Relaxed crystal structures

Ca4TiN4 (P-1), relaxed in r2SCAN+rVV10:
{"group": "P-1", "cell": {"a": 5.956, "b": 5.994, "c": 8.924, "alpha": 71.68, "beta": 79.41, "gamma": 67.97}, "sites": [["Ca", "2i", 0.2264, 0.422, 0.3239], ["Ca", "2i", 0.2341, 0.9549, 0.108], ["Ca", "2i", 0.2621, 0.7708, 0.5199], ["Ca", "2i", 0.2712, 0.519, 0.9274], ["Ti", "2i", 0.2843, 0.1518, 0.7438], ["N", "2i", 0.0296, 0.2911, 0.8907], ["N", "2i", 0.1154, 0.1685, 0.5728], ["N", "2i", 0.4822, 0.365, 0.6957], ["N", "2i", 0.4882, 0.8232, 0.8632]]}

Ca3AlN3 (P21/c), relaxed in r2SCAN+rVV10:
{"group": "P2_1/c", "cell": {"a": 6.838, "b": 6.079, "c": 9.735, "beta": 93.79}, "sites": [["Ca", "4e", 0.0756, 0.1418, 0.1491], ["Ca", "4e", 0.3525, 0.7181, 0.8045], ["Ca", "4e", 0.374, 0.2082, 0.924], ["Al", "4e", 0.1602, 0.5906, 0.06], ["N", "4e", 0.1031, 0.0389, 0.3819], ["N", "4e", 0.2585, 0.6236, 0.5285], ["N", "4e", 0.3405, 0.0687, 0.6757]]}

CaMg2N2 (P-3m1), relaxed in r2SCAN+rVV10:
{"group": "P-3m1", "cell": {"a": 3.524, "c": 6.037}, "sites": [["Ca", "1a", 0, 0, 0], ["Mg", "2d", "1/3", "2/3", 0.3597], ["N", "2d", "1/3", "2/3", 0.7334]]}

Ca3Ga2N4 (C2/c), relaxed in r2SCAN+rVV10:
{"group": "C2/c", "cell": {"a": 10.602, "b": 8.301, "c": 5.529, "beta": 91.1}, "sites": [["Ca", "4e", 0, 0.1016, 0.25], ["Ca", "8f", 0.1161, 0.365, 0.5438], ["Ga", "8f", 0.2029, 0.1193, 0.9051], ["N", "8f", 0.1176, 0.3253, 0.0191], ["N", "8f", 0.1578, 0.0816, 0.5672]]}

Ca3N2 (R-3c), relaxed in r2SCAN+rVV10:
{"group": "R-3c", "cell": {"a": 6.146, "c": 16.449}, "sites": [["Ca", "18e", 0.2992, 0, 0.25], ["N", "12c", 0, 0, 0.146]]}

LiCaN (Pnma), relaxed in r2SCAN+rVV10:
{"group": "Pnma", "cell": {"a": 8.436, "b": 3.634, "c": 5.492}, "sites": [["Li", "4c", 0.0473, 0.25, 0.0735], ["Ca", "4c", 0.1561, 0.25, 0.5255], ["N", "4c", 0.4073, 0.25, 0.7392]]}

Ca6GaN5 (P63/mcm), relaxed in r2SCAN+rVV10:
{"group": "P6_3/mcm", "cell": {"a": 6.267, "c": 12.09}, "sites": [["Ca", "12k", 0.4086, 0, 0.1228], ["Ga", "2a", 0, 0, 0.25], ["N", "4d", "1/3", "2/3", 0], ["N", "6g", 0.7031, 0, 0.25]]}

Ca3VN3 (Cmcm), relaxed in r2SCAN+rVV10:
{"group": "Cmcm", "cell": {"a": 8.466, "b": 10.293, "c": 5.038}, "sites": [["Ca", "4c", 0, 0.1083, 0.25], ["Ca", "8g", 0.2137, 0.3846, 0.25], ["V", "4c", 0, 0.697, 0.25], ["N", "4c", 0, 0.8728, 0.25], ["N", "8g", 0.1936, 0.6241, 0.25]]}
